Relaxed point defects in BaCaSn (Pnma)

Each is one defect in a periodic cell, named by the atoms that it adds and removes. Nearby atoms may have rearranged, and its site needn't be the most stable one. Unless it was free, the lattice is the bulk crystal's, which may come from another functional.

One Ca vacancy (Ba16Ca15Sn16, charge -2), relaxed in r2SCAN+rVV10:
47
Lattice="-8.8445 0 9.6075 -8.8445 0 -9.6075 -8.8445 -10.5929 0" pbc="T T T"
Ca -14.545 -6.578 -8.908
Ba -17.414 -9.266 -7.545
Ba -13.094 -3.976 -6.545
Sn -15.708 -6.489 -5.888
Sn -6.863 -1.447 -5.883
Ca -10.109 -1.335 -5.514
Ca -7.581 -4.002 -4.116
Ca -16.427 -3.946 -4.105
Sn -19.841 -9.275 -3.814
Sn -10.823 -3.993 -3.797
Ba -13.569 -6.749 -3.079
Ba -13.43 -1.332 -3.059
Ba -4.714 -1.217 -3.08
Ba -17.734 -6.886 -1.97
Ba -8.873 -1.049 -1.992
Ba -9.021 -6.628 -1.724
Sn -15.23 -3.996 -1.062
Sn -6.383 -3.934 -1.059
Sn -24.151 -9.26 -0.952
Sn -15.149 -9.266 -0.821
Ca -11.957 -3.972 -0.752
Ca -20.883 -9.273 -0.701
Ca -11.928 -9.268 -0.649
Ca -14.526 -6.594 0.741
Ca -14.549 -1.366 0.699
Ca -5.681 -1.351 0.742
Sn -20.118 -6.645 0.979
Sn -11.262 -6.6 1.039
Sn -2.42 -1.355 1.041
Sn -11.271 -1.321 0.981
Ba -17.521 -4.027 1.701
Ba -8.673 -3.921 1.701
Ba -17.527 -9.278 1.784
Ba -13.131 -9.265 3.005
Ba -22.081 -9.269 3.115
Ba -13.088 -3.967 3.059
Sn -15.736 -6.639 3.796
Sn -6.891 -1.297 3.801
Ca -18.997 -6.634 4.093
Ca -10.107 -6.604 4.093
Ca -10.15 -1.314 4.097
Ca -16.397 -9.272 5.543
Sn -19.685 -9.274 5.831
Sn -10.825 -3.968 5.823
Ba -13.436 -6.624 6.548
Ba -9.023 -1.305 7.889
Ca -11.958 -3.973 8.862

One interstitial Sn atom (Ba16Ca16Sn17, charge +2), loosely relaxed in r2SCAN+rVV10:
49
Lattice="-8.8445 0 9.6075 -8.8445 0 -9.6075 -8.8445 -10.5929 0" pbc="T T T"
Ca -14.489 -6.556 -8.929
Ba -17.521 -8.725 -7.803
Ba -13.094 -4.006 -6.497
Sn -6.946 -1.333 -5.863
Sn -15.674 -6.569 -5.805
Ca -10.183 -1.323 -5.43
Ca -16.443 -9.233 -4.098
Ca -16.404 -3.967 -4.109
Ca -7.597 -4.023 -4.087
Sn -19.659 -9.231 -3.785
Sn -10.807 -4.009 -3.763
Ba -13.451 -1.325 -3.079
Ba -4.624 -1.324 -3.127
Ba -13.431 -6.651 -3.032
Ba -17.863 -6.632 -1.789
Ba -9.028 -6.607 -1.764
Ba -9.012 -1.325 -1.746
Sn -15.201 -9.307 -1.054
Sn -6.353 -3.926 -1.053
Sn -24.08 -9.21 -1.02
Sn -15.258 -3.982 -1.029
Ca -20.819 -9.272 -0.737
Ca -11.936 -9.269 -0.724
Ca -11.983 -3.949 -0.726
Ca -14.436 -1.303 0.593
Ca -14.506 -6.679 0.675
Ca -5.708 -1.33 0.716
Sn -20.14 -6.661 1.014
Sn -11.323 -6.581 1.005
Sn -11.263 -1.32 1.011
Sn -2.503 -1.338 1.112
Sn -17.344 -1.327 1.267
Ba -17.496 -9.321 1.737
Ba -8.651 -3.921 1.732
Ba -17.49 -4.511 1.81
Ba -21.937 -9.24 2.993
Ba -13.092 -3.984 2.988
Ba -13.101 -9.232 3.094
Sn -15.692 -6.688 3.801
Sn -6.867 -1.319 3.776
Ca -10.182 -6.527 4.148
Ca -10.139 -1.317 4.058
Ca -19.021 -6.698 4.152
Ca -16.407 -9.278 5.513
Sn -19.699 -9.294 5.825
Sn -10.861 -3.945 5.807
Ba -13.448 -6.599 6.552
Ba -8.987 -1.32 7.667
Ca -11.93 -3.991 8.877

One interstitial Sn atom (Ba16Ca16Sn17, charge +4), relaxed in r2SCAN+rVV10:
49
Lattice="-8.8445 0 9.6075 -8.8445 0 -9.6075 -8.8445 -10.5929 0" pbc="T T T"
Ca -14.672 -6.612 -8.936
Ba -17.419 -9.286 -7.592
Ba -13.229 -4.011 -6.566
Sn -15.768 -6.674 -5.84
Sn -6.919 -1.273 -5.831
Ca -10.229 -1.287 -5.502
Ca -16.42 -4.133 -4.166
Ca -7.568 -3.822 -4.161
Ca -16.503 -9.271 -4.074
Sn -10.924 -3.916 -3.825
Sn -19.741 -9.282 -3.741
Ba -13.534 -1.356 -3.059
Ba -13.409 -6.723 -2.992
Ba -4.551 -1.231 -2.981
Ba -8.915 -6.189 -1.948
Ba -18.021 -6.587 -1.762
Ba -9.173 -1.353 -1.745
Sn -24.336 -9.26 -1.03
Sn -15.558 -9.256 -0.96
Ca -9.927 -9.253 -1.03
Sn -15.323 -4.054 -1.028
Sn -6.474 -3.884 -1.018
Ca -20.996 -9.263 -0.727
Ca -12.137 -3.961 -0.748
Sn -12.825 -9.274 -0.302
Ca -14.682 -1.345 0.673
Sn -11.393 -6.873 0.805
Ca -14.719 -6.616 0.775
Ca -5.875 -1.321 0.768
Sn -2.537 -1.088 0.78
Sn -20.26 -6.585 1.002
Sn -11.432 -1.367 1
Ba -17.748 -9.27 1.834
Ba -17.607 -3.991 1.756
Ba -8.762 -3.98 1.772
Ba -22.038 -9.268 2.986
Ba -13.223 -3.912 3.054
Ba -13.234 -9.276 3.23
Sn -15.833 -6.569 3.802
Sn -6.986 -1.368 3.804
Ca -10.236 -1.402 4.049
Ca -10.238 -6.68 4.09
Ca -19.084 -6.541 4.055
Ca -16.493 -9.261 5.487
Sn -19.714 -9.282 5.664
Sn -10.911 -4.043 5.772
Ba -13.524 -6.595 6.531
Ba -8.922 -1.734 7.633
Ca -12.126 -3.987 8.846

One interstitial Sn atom (Ba16Ca16Sn17, charge -2), loosely relaxed in r2SCAN+rVV10:
49
Lattice="-8.8445 0 9.6075 -8.8445 0 -9.6075 -8.8445 -10.5929 0" pbc="T T T"
Ca -14.551 -6.595 -8.831
Ba -17.467 -9.326 -7.825
Ba -13.192 -3.988 -6.255
Sn -15.728 -6.666 -5.837
Sn -6.811 -1.293 -5.722
Ca -9.982 -1.271 -5.368
Ca -16.655 -3.92 -4.537
Ca -16.371 -9.215 -4.004
Ca -7.459 -4.003 -3.973
Sn -19.551 -9.194 -3.669
Sn -10.675 -3.98 -3.714
Ba -13.298 -1.054 -3.392
Ba -4.59 -1.345 -2.986
Ba -13.472 -6.587 -2.861
Sn -14.904 -3.462 -2.234
Ba -9.011 -6.651 -1.731
Ba -8.996 -1.325 -1.698
Ba -17.647 -6.363 -1.626
Sn -24.087 -9.258 -0.968
Sn -15.215 -9.326 -0.995
Sn -6.366 -3.973 -0.956
Ca -20.831 -9.262 -0.651
Ca -12.153 -3.921 -0.709
Ca -11.944 -9.358 -0.643
Sn -15.339 -4.405 0.273
Ca -14.548 -1.401 0.597
Ca -5.688 -1.332 0.766
Sn -11.318 -1.321 1.049
Ca -14.468 -7.06 1.092
Sn -11.251 -6.699 1.062
Sn -20.168 -6.644 1.118
Sn -2.462 -1.355 1.201
Ba -8.769 -3.982 1.602
Ba -17.549 -9.25 1.737
Ba -17.816 -4.028 2.251
Ba -22.007 -9.3 3.071
Ba -13.17 -4.013 3.083
Ba -12.995 -9.348 3.2
Sn -6.998 -1.229 3.639
Sn -15.747 -6.73 4.038
Ca -10.118 -6.635 4.137
Ca -10.215 -1.293 4.105
Ca -19.008 -6.731 4.235
Ca -16.483 -9.369 5.61
Sn -19.733 -9.319 5.913
Sn -10.893 -3.983 5.9
Ba -13.404 -6.654 6.659
Ba -8.905 -1.525 7.953
Ca -11.999 -3.985 9.034

One interstitial Sn atom (Ba16Ca16Sn17, charge +1, atomic moments summing to 0.5 μB), relaxed in r2SCAN+rVV10:
49
Lattice="-8.8445 0 9.6075 -8.8445 0 -9.6075 -8.8445 -10.5929 0" pbc="T T T"
Ca -14.471 -6.57 -8.945
Ba -17.482 -8.713 -7.892
Ba -13.095 -4.005 -6.496
Sn -15.673 -6.555 -5.819
Sn -6.915 -1.325 -5.794
Ca -10.192 -1.318 -5.402
Ca -16.439 -9.216 -4.113
Ca -16.409 -3.964 -4.103
Ca -7.592 -4.031 -4.107
Sn -19.656 -9.232 -3.777
Sn -10.799 -4.009 -3.767
Ba -13.435 -6.637 -3.051
Ba -13.458 -1.325 -3.078
Ba -4.626 -1.328 -3.121
Ba -17.85 -6.633 -1.797
Ba -9.013 -6.6 -1.781
Ba -9.001 -1.325 -1.74
Sn -15.209 -9.305 -1.055
Sn -24.048 -9.195 -1.069
Sn -15.221 -4.026 -1.08
Sn -6.365 -3.934 -1.05
Ca -20.834 -9.278 -0.738
Ca -11.951 -9.268 -0.718
Ca -11.999 -3.952 -0.735
Ca -14.513 -1.316 0.58
Ca -14.498 -6.666 0.658
Ca -5.708 -1.328 0.722
Sn -20.138 -6.677 1.016
Sn -11.321 -6.571 1.007
Sn -11.288 -1.327 1.02
Sn -2.561 -1.345 1.133
Sn -17.406 -1.304 1.416
Ba -17.5 -9.313 1.729
Ba -17.484 -4.496 1.733
Ba -8.654 -3.923 1.732
Ba -21.937 -9.251 3.005
Ba -13.099 -3.979 2.991
Ba -13.094 -9.229 3.092
Sn -15.688 -6.687 3.784
Sn -6.87 -1.32 3.772
Ca -18.996 -6.691 4.141
Ca -10.162 -6.544 4.133
Ca -10.126 -1.317 4.083
Ca -16.405 -9.278 5.514
Sn -19.687 -9.297 5.836
Sn -10.851 -3.951 5.817
Ba -13.451 -6.608 6.537
Ba -8.955 -1.329 7.768
Ca -11.953 -3.99 8.885

One interstitial Sn atom (Ba16Ca16Sn17, charge +3, atomic moments summing to 0.4 μB), relaxed in r2SCAN+rVV10:
49
Lattice="-8.8445 0 9.6075 -8.8445 0 -9.6075 -8.8445 -10.5929 0" pbc="T T T"
Ca -14.678 -6.607 -8.931
Ba -17.446 -9.281 -7.612
Ba -13.221 -4.02 -6.55
Sn -15.768 -6.672 -5.844
Sn -6.917 -1.277 -5.837
Ca -10.229 -1.29 -5.506
Ca -16.408 -4.142 -4.156
Ca -7.558 -3.815 -4.157
Ca -16.499 -9.273 -4.088
Sn -10.913 -3.917 -3.824
Sn -19.736 -9.28 -3.734
Ba -13.524 -1.364 -3.06
Ba -13.385 -6.797 -2.951
Ba -4.538 -1.157 -2.954
Ba -8.906 -6.194 -1.957
Ba -18.01 -6.604 -1.755
Ba -9.161 -1.345 -1.745
Ca -9.998 -9.255 -1.077
Sn -24.355 -9.255 -1.036
Sn -15.598 -9.263 -0.954
Sn -15.323 -4.056 -1.019
Sn -6.476 -3.88 -1.009
Ca -12.135 -3.985 -0.756
Ca -21.004 -9.267 -0.727
Sn -12.841 -9.279 -0.292
Ca -14.687 -1.339 0.673
Sn -11.383 -6.859 0.84
Ca -14.722 -6.633 0.784
Ca -5.878 -1.312 0.786
Sn -2.529 -1.102 0.813
Sn -20.269 -6.58 0.991
Sn -11.44 -1.375 0.983
Ba -17.608 -3.978 1.754
Ba -8.765 -3.988 1.764
Ba -17.763 -9.269 1.854
Ba -22.042 -9.268 2.975
Ba -13.227 -3.918 3.054
Ba -13.231 -9.264 3.233
Sn -15.819 -6.556 3.809
Sn -6.974 -1.385 3.814
Ca -19.071 -6.539 4.048
Ca -10.229 -1.405 4.036
Ca -10.233 -6.671 4.095
Ca -16.491 -9.264 5.466
Sn -19.684 -9.28 5.569
Sn -10.91 -4.034 5.777
Ba -13.523 -6.585 6.536
Ba -8.91 -1.724 7.626
Ca -12.132 -3.965 8.851

One interstitial Sn atom (Ba16Ca16Sn17, charge -1, atomic moments summing to 0.4 μB), relaxed in r2SCAN+rVV10:
49
Lattice="-8.8445 0 9.6075 -8.8445 0 -9.6075 -8.8445 -10.5929 0" pbc="T T T"
Ca -14.549 -6.613 -8.836
Ba -17.457 -9.319 -7.824
Ba -13.196 -3.991 -6.31
Sn -15.72 -6.673 -5.836
Sn -6.826 -1.315 -5.742
Ca -9.994 -1.267 -5.385
Ca -16.649 -3.947 -4.538
Ca -16.372 -9.228 -4.017
Ca -7.482 -3.996 -3.966
Sn -19.55 -9.195 -3.677
Sn -10.722 -3.979 -3.713
Ba -13.308 -0.988 -3.364
Ba -4.612 -1.351 -2.984
Ba -13.466 -6.664 -2.911
Sn -14.865 -3.498 -2.214
Ba -9.009 -6.648 -1.719
Ba -8.995 -1.308 -1.689
Ba -17.65 -6.392 -1.637
Sn -24.08 -9.28 -0.985
Sn -15.218 -9.324 -0.998
Sn -6.374 -3.98 -0.955
Ca -12.105 -3.908 -0.68
Ca -11.954 -9.352 -0.636
Ca -20.82 -9.248 -0.644
Sn -15.328 -4.395 0.275
Ca -14.509 -1.388 0.62
Ca -5.694 -1.33 0.768
Ca -14.488 -7.062 1.084
Sn -11.281 -6.685 1.064
Sn -20.162 -6.641 1.12
Sn -11.3 -1.315 1.062
Sn -2.451 -1.362 1.183
Ba -8.75 -3.969 1.606
Ba -17.55 -9.26 1.742
Ba -17.818 -4.03 2.248
Ba -22.012 -9.304 3.072
Ba -13.167 -4.004 3.108
Ba -12.994 -9.331 3.197
Sn -6.988 -1.239 3.669
Sn -15.751 -6.717 4.028
Ca -10.118 -6.633 4.138
Ca -10.203 -1.299 4.114
Ca -19.014 -6.738 4.232
Ca -16.486 -9.349 5.597
Sn -19.726 -9.324 5.925
Sn -10.868 -3.984 5.92
Ba -13.418 -6.64 6.661
Ba -8.952 -1.474 7.935
Ca -12.009 -3.991 9.028

One interstitial Ba atom (Ba17Ca16Sn16, charge +2), relaxed in r2SCAN+rVV10:
49
Lattice="-8.8445 0 9.6075 -8.8445 0 -9.6075 -8.8445 -10.5929 0" pbc="T T T"
Ca -14.545 -6.662 -8.996
Ba -17.501 -9.287 -7.928
Ba -13.162 -3.99 -6.744
Sn -15.712 -6.653 -5.93
Sn -6.855 -1.411 -5.823
Ca -10.205 -1.329 -5.66
Ca -16.424 -9.267 -4.204
Ca -16.313 -3.985 -4.185
Ca -8.144 -3.982 -4.164
Sn -11.101 -4.003 -3.997
Sn -19.633 -9.336 -3.876
Ba -13.465 -6.639 -3.131
Ba -13.466 -1.337 -3.134
Ba -4.491 -0.923 -2.987
Ba -8.954 -6.704 -1.848
Ba -17.815 -6.615 -1.828
Ba -8.95 -1.25 -1.847
Sn -24.085 -9.322 -1.092
Sn -15.225 -9.226 -1.076
Sn -15.194 -3.973 -1.057
Sn -6.448 -3.971 -1.113
Ca -11.889 -3.983 -0.97
Ca -20.755 -9.368 -0.732
Ca -11.904 -9.197 -0.738
Ca -14.538 -6.616 0.649
Ca -14.566 -1.324 0.631
Ca -5.695 -1.312 0.629
Sn -20.142 -6.663 0.886
Sn -11.212 -6.623 0.892
Sn -11.215 -1.352 0.891
Sn -2.449 -1.323 0.891
Ba -17.509 -3.996 1.644
Ba -17.495 -9.273 1.676
Ba -8.621 -3.986 1.694
Ba -12.843 -3.979 2.411
Ba -13.095 -9.266 2.938
Ba -21.943 -9.286 2.963
Sn -6.866 -1.312 3.683
Sn -15.702 -6.559 3.784
Ca -19.052 -6.653 3.951
Ca -10.126 -6.636 3.997
Ca -10.125 -1.321 4.016
Ca -16.42 -9.3 5.414
Ba -14.005 -4 5.436
Sn -19.637 -9.244 5.744
Sn -10.717 -3.991 5.719
Ba -13.3 -7.069 6.614
Ba -8.982 -1.354 7.771
Ca -11.972 -3.987 8.809

One interstitial Ba atom (Ba17Ca16Sn16, charge +1, atomic moments summing to 0.3 μB), relaxed in r2SCAN+rVV10:
49
Lattice="-8.8445 0 9.6075 -8.8445 0 -9.6075 -8.8445 -10.5929 0" pbc="T T T"
Ca -14.545 -6.68 -8.986
Ba -17.499 -9.291 -7.922
Ba -13.167 -3.997 -6.745
Sn -15.721 -6.652 -5.939
Sn -6.913 -1.408 -5.846
Ca -10.232 -1.327 -5.655
Ca -16.423 -9.268 -4.2
Ca -16.312 -3.993 -4.178
Ca -8.114 -3.977 -4.176
Sn -11.089 -4.007 -3.998
Sn -19.647 -9.327 -3.876
Ba -13.476 -6.668 -3.154
Ba -13.457 -1.334 -3.134
Ba -4.458 -0.925 -3.028
Ba -8.939 -6.699 -1.869
Ba -8.945 -1.256 -1.861
Ba -17.823 -6.621 -1.821
Sn -24.08 -9.328 -1.098
Sn -15.225 -9.212 -1.073
Sn -15.199 -3.973 -1.062
Sn -6.448 -3.973 -1.103
Ca -11.889 -3.995 -0.97
Ca -11.911 -9.195 -0.751
Ca -20.761 -9.356 -0.729
Ca -14.531 -6.612 0.644
Ca -14.551 -1.327 0.641
Ca -5.689 -1.301 0.622
Sn -20.152 -6.656 0.898
Sn -11.207 -6.622 0.89
Sn -11.201 -1.344 0.859
Sn -2.445 -1.316 0.893
Ba -17.499 -9.274 1.691
Ba -17.498 -3.987 1.663
Ba -8.635 -3.991 1.692
Ba -12.838 -3.919 2.428
Ba -13.096 -9.253 2.939
Ba -21.937 -9.372 3.021
Sn -6.881 -1.317 3.678
Sn -15.704 -6.571 3.79
Ca -19.046 -6.656 3.949
Ca -10.127 -6.628 4.007
Ca -10.19 -1.354 4.021
Ca -16.415 -9.311 5.413
Ba -13.974 -3.94 5.413
Sn -19.616 -9.24 5.748
Sn -10.68 -4.022 5.762
Ba -13.314 -7.025 6.611
Ba -8.995 -1.364 7.764
Ca -11.971 -3.973 8.806

One interstitial Ca atom (Ba16Ca17Sn16, charge +2), relaxed in r2SCAN+rVV10:
49
Lattice="-8.8445 0 9.6075 -8.8445 0 -9.6075 -8.8445 -10.5929 0" pbc="T T T"
Ca -14.539 -6.615 -8.909
Ba -17.612 -8.843 -7.694
Ba -13.118 -3.969 -6.55
Sn -6.881 -1.313 -5.902
Sn -15.718 -6.56 -5.782
Ca -10.145 -1.324 -5.507
Ca -16.425 -9.256 -4.089
Ca -16.409 -3.959 -4.067
Ca -7.58 -3.99 -4.101
Sn -19.674 -9.25 -3.802
Sn -10.834 -4.003 -3.802
Ba -13.465 -1.329 -3.052
Ba -4.639 -1.318 -3.084
Ba -13.454 -6.623 -3.023
Ba -17.873 -6.612 -1.766
Ba -9.025 -6.614 -1.756
Ba -8.97 -1.322 -1.812
Sn -15.216 -9.25 -1.038
Sn -6.373 -3.977 -1.042
Sn -24.201 -9.412 -0.852
Sn -15.363 -3.813 -0.859
Ca -20.797 -9.279 -0.741
Ca -11.948 -9.26 -0.702
Ca -11.954 -3.966 -0.737
Ca -14.546 -6.622 0.703
Ca -14.047 -1.323 0.727
Ca -5.698 -1.322 0.7
Ca -17.014 -1.323 0.854
Sn -11.059 -1.335 0.944
Sn -20.17 -6.683 1.015
Sn -11.327 -6.572 1.025
Sn -2.41 -1.33 0.995
Ba -17.476 -9.287 1.747
Ba -8.633 -3.952 1.749
Ba -17.635 -4.41 1.901
Ba -21.997 -9.213 3.043
Ba -13.149 -4.02 3.043
Ba -13.116 -9.266 3.057
Sn -15.709 -6.669 3.822
Sn -6.877 -1.312 3.807
Ca -10.179 -1.319 3.97
Ca -19.036 -6.709 4.161
Ca -10.2 -6.525 4.157
Ca -16.406 -9.271 5.539
Sn -19.729 -9.288 5.795
Sn -10.882 -3.954 5.8
Ba -13.458 -6.626 6.586
Ba -9.201 -1.316 7.426
Ca -11.954 -3.975 8.899

Sn in place of one Ba atom (Ba15Ca16Sn17, charge -2), relaxed in r2SCAN+rVV10:
48
Lattice="-8.8445 0 9.6075 -8.8445 0 -9.6075 -8.8445 -10.5929 0" pbc="T T T"
Ca -14.587 -6.723 -8.839
Ba -13.09 -3.93 -6.553
Sn -15.591 -6.463 -5.738
Sn -6.741 -1.478 -5.742
Ca -9.95 -1.006 -5.737
Ca -16.403 -9.271 -4.41
Ca -7.574 -4.083 -3.998
Ca -16.426 -3.871 -4.002
Sn -10.793 -3.908 -3.815
Sn -19.628 -9.27 -3.65
Ba -13.36 -1.289 -3.054
Ba -13.433 -6.551 -3.035
Ba -4.592 -1.395 -3.014
Ba -17.843 -6.66 -1.871
Ba -9.006 -1.286 -1.872
Ba -8.969 -6.925 -1.496
Sn -23.877 -9.26 -1.19
Sn -15.289 -9.265 -1.111
Sn -6.371 -4.017 -0.937
Sn -15.215 -3.924 -0.947
Ca -12.065 -9.269 -0.806
Ca -11.93 -3.965 -0.733
Ca -20.781 -9.266 -0.639
Ca -14.632 -6.66 0.691
Ca -5.786 -1.289 0.698
Ca -14.586 -1.216 0.766
Sn -11.442 -6.65 1.039
Sn -11.26 -1.351 1.044
Sn -2.579 -1.289 1.022
Sn -20.105 -6.604 1.061
Sn -9.668 -9.263 1.344
Ba -17.533 -9.278 1.751
Ba -17.495 -3.991 1.815
Ba -8.662 -3.965 1.817
Ba -13.09 -4.009 3.046
Ba -21.915 -9.261 3.096
Ba -13.06 -9.268 3.127
Sn -15.715 -6.637 3.762
Sn -6.87 -1.303 3.772
Ca -9.958 -6.942 3.882
Ca -18.956 -6.602 4.162
Ca -10.12 -1.341 4.164
Ca -16.361 -9.267 5.468
Sn -19.646 -9.275 5.82
Sn -10.803 -4.044 5.787
Ba -13.358 -6.66 6.541
Ba -8.971 -1.023 8.106
Ca -11.927 -3.982 8.88

Sn in place of one Ba atom (Ba15Ca16Sn17, charge -4), relaxed in r2SCAN+rVV10:
48
Lattice="-8.8445 0 9.6075 -8.8445 0 -9.6075 -8.8445 -10.5929 0" pbc="T T T"
Ca -14.974 -6.907 -8.765
Ba -13.073 -3.998 -6.54
Ca -9.681 -0.349 -6.381
Sn -6.702 -1.408 -5.704
Sn -15.481 -6.435 -5.527
Ca -16.272 -9.233 -4.187
Ca -7.578 -4.065 -4.046
Ca -16.396 -3.866 -3.962
Sn -10.798 -4.043 -3.762
Sn -19.588 -9.276 -3.73
Ba -13.287 -1.312 -3.198
Ba -13.362 -6.612 -2.852
Ba -4.513 -1.406 -2.901
Ba -9.035 -1.35 -2.011
Ba -17.837 -6.633 -1.832
Ba -9 -6.764 -1.703
Sn -23.87 -9.357 -1.264
Sn -15.244 -9.313 -1.009
Sn -6.451 -4.114 -0.991
Sn -15.283 -3.909 -0.871
Ca -20.783 -9.298 -0.684
Ca -12.014 -3.888 -0.726
Ca -11.866 -9.312 -0.546
Ca -14.712 -6.648 0.737
Ca -5.814 -1.428 0.717
Ca -14.571 -1.227 0.757
Sn -11.553 -6.487 1.036
Sn -2.69 -1.569 0.955
Sn -11.247 -1.339 1.033
Sn -20.134 -6.711 1.081
Sn -9.257 -8.389 1.202
Ba -17.536 -9.349 1.733
Ba -8.733 -4.155 1.742
Ba -17.647 -3.947 1.884
Ba -13.037 -9.247 3.014
Ba -21.914 -9.267 3.11
Ba -13.108 -3.998 3.07
Sn -15.75 -6.669 3.797
Sn -6.884 -1.343 3.762
Ca -9.882 -6.875 3.938
Ca -18.987 -6.684 4.157
Ca -10.118 -1.401 4.159
Ca -16.392 -9.336 5.47
Sn -10.811 -4.072 5.816
Sn -19.671 -9.356 5.865
Ba -13.407 -6.708 6.539
Ba -9.011 -1.026 8.186
Ca -12.057 -4.165 8.907

Sn in place of one Ba atom (Ba15Ca16Sn17, charge -3, atomic moments summing to 0.4 μB), relaxed in r2SCAN+rVV10:
48
Lattice="-8.8445 0 9.6075 -8.8445 0 -9.6075 -8.8445 -10.5929 0" pbc="T T T"
Ca -14.791 -6.814 -8.864
Ba -13.06 -3.976 -6.527
Ca -9.664 -0.336 -6.386
Sn -15.584 -6.494 -5.677
Sn -6.721 -1.417 -5.712
Ca -16.346 -9.23 -4.207
Ca -7.594 -4.058 -4.064
Ca -16.399 -3.918 -4.014
Sn -10.816 -4.076 -3.75
Sn -19.62 -9.283 -3.706
Ba -13.314 -1.344 -3.163
Ba -13.405 -6.644 -2.936
Ba -4.545 -1.367 -2.906
Ba -9.049 -1.363 -2
Ba -8.978 -6.754 -1.667
Ba -17.85 -6.653 -1.739
Sn -23.924 -9.359 -1.253
Sn -15.225 -9.294 -1.027
Sn -6.43 -4.07 -1.025
Sn -15.282 -3.954 -0.911
Ca -20.819 -9.319 -0.683
Ca -12.016 -3.934 -0.718
Ca -11.826 -9.287 -0.527
Ca -14.639 -6.659 0.736
Ca -5.797 -1.405 0.697
Ca -14.614 -1.248 0.743
Sn -2.642 -1.516 0.933
Sn -11.274 -1.358 1.028
Sn -20.179 -6.704 1.079
Sn -11.482 -6.518 1.095
Sn -8.958 -8.188 1.438
Ba -17.53 -9.353 1.72
Ba -8.696 -4.156 1.721
Ba -17.624 -3.97 1.893
Ba -21.937 -9.308 3.096
Ba -13.082 -9.276 3.061
Ba -13.117 -3.98 3.082
Sn -15.748 -6.675 3.779
Sn -6.885 -1.352 3.756
Ca -10.035 -6.764 4.109
Ca -10.118 -1.4 4.127
Ca -18.986 -6.699 4.153
Ca -16.416 -9.338 5.473
Sn -10.807 -4.044 5.845
Sn -19.678 -9.354 5.878
Ba -13.452 -6.715 6.535
Ba -9.001 -1.196 8.063
Ca -12.054 -4.126 8.895

Sn in place of one Ca atom (Ba16Ca15Sn17, charge -2), relaxed in r2SCAN+rVV10:
48
Lattice="-8.8445 0 9.6075 -8.8445 0 -9.6075 -8.8445 -10.5929 0" pbc="T T T"
Ca -14.539 -6.614 -8.893
Ba -17.517 -9.267 -7.719
Ba -13.083 -4.021 -6.524
Sn -6.902 -1.323 -5.869
Sn -15.769 -6.609 -5.826
Ca -10.149 -1.256 -5.504
Sn -15.864 -9.271 -4.236
Ca -7.576 -3.946 -4.052
Ca -16.441 -3.987 -4.041
Sn -20.054 -9.274 -3.791
Sn -10.801 -3.963 -3.811
Ba -13.461 -6.842 -3.077
Ba -4.64 -1.12 -3.076
Ba -13.434 -1.338 -3.046
Ba -17.733 -6.98 -1.993
Ba -8.924 -0.986 -1.985
Ba -9.002 -6.618 -1.747
Sn -15.247 -3.991 -1.009
Sn -6.393 -3.961 -1.02
Sn -24.176 -9.258 -0.925
Sn -15.123 -9.266 -0.751
Ca -11.962 -3.966 -0.762
Ca -20.914 -9.268 -0.658
Ca -11.912 -9.271 -0.617
Ca -14.529 -6.577 0.744
Ca -5.686 -1.384 0.743
Ca -14.54 -1.328 0.69
Sn -20.109 -6.625 0.995
Sn -11.261 -6.584 1.024
Sn -2.431 -1.37 1.048
Sn -11.257 -1.325 0.994
Ba -17.565 -4.028 1.732
Ba -8.705 -3.94 1.724
Ba -17.517 -9.275 1.808
Ba -13.182 -9.269 2.996
Ba -21.957 -9.273 3.134
Ba -13.096 -3.932 3.061
Sn -15.724 -6.58 3.827
Sn -6.876 -1.375 3.801
Ca -10.173 -6.669 4.108
Ca -18.951 -6.63 4.112
Ca -10.117 -1.332 4.106
Ca -16.294 -9.283 5.554
Sn -10.832 -3.977 5.802
Sn -19.562 -9.283 5.859
Ba -13.44 -6.614 6.572
Ba -9.02 -1.324 7.878
Ca -11.964 -3.976 8.85

Sn in place of one Ca atom (Ba16Ca15Sn17, charge -1, atomic moments summing to 0.4 μB), relaxed in r2SCAN+rVV10:
48
Lattice="-8.8445 0 9.6075 -8.8445 0 -9.6075 -8.8445 -10.5929 0" pbc="T T T"
Ca -14.527 -6.612 -8.935
Ba -17.528 -9.273 -7.831
Ba -13.084 -4.029 -6.516
Sn -15.76 -6.616 -5.863
Sn -6.916 -1.306 -5.897
Ca -10.126 -1.304 -5.529
Sn -16.178 -9.257 -4.338
Ca -7.576 -3.96 -4.057
Ca -16.433 -3.975 -4.048
Sn -19.744 -9.276 -3.809
Sn -10.802 -3.968 -3.795
Ba -13.408 -1.314 -3.059
Ba -4.713 -1.108 -3.057
Ba -13.54 -6.84 -3.047
Ba -17.718 -6.867 -1.877
Ba -8.9 -1.098 -1.875
Ba -9.008 -6.611 -1.754
Sn -24.102 -9.261 -0.989
Sn -15.241 -3.995 -1.014
Sn -6.387 -3.956 -1.032
Ca -11.977 -3.984 -0.75
Ca -20.852 -9.271 -0.66
Sn -15.137 -9.267 -0.698
Ca -11.941 -9.271 -0.612
Ca -14.529 -1.328 0.663
Ca -14.514 -6.582 0.779
Ca -5.672 -1.38 0.771
Sn -20.113 -6.621 0.999
Sn -11.257 -6.593 1.036
Sn -2.43 -1.367 1.05
Sn -11.268 -1.332 1.007
Ba -17.561 -4.024 1.732
Ba -8.7 -3.942 1.711
Ba -17.501 -9.277 1.824
Ba -13.153 -9.273 3.041
Ba -22.012 -9.265 3.109
Ba -13.09 -3.92 3.07
Sn -15.723 -6.586 3.844
Sn -6.869 -1.368 3.818
Ca -18.971 -6.63 4.116
Ca -10.127 -6.633 4.084
Ca -10.13 -1.329 4.111
Ca -16.343 -9.282 5.552
Sn -10.822 -3.978 5.811
Sn -19.619 -9.282 5.864
Ba -13.404 -6.635 6.555
Ba -9.023 -1.337 7.871
Ca -11.976 -3.963 8.855
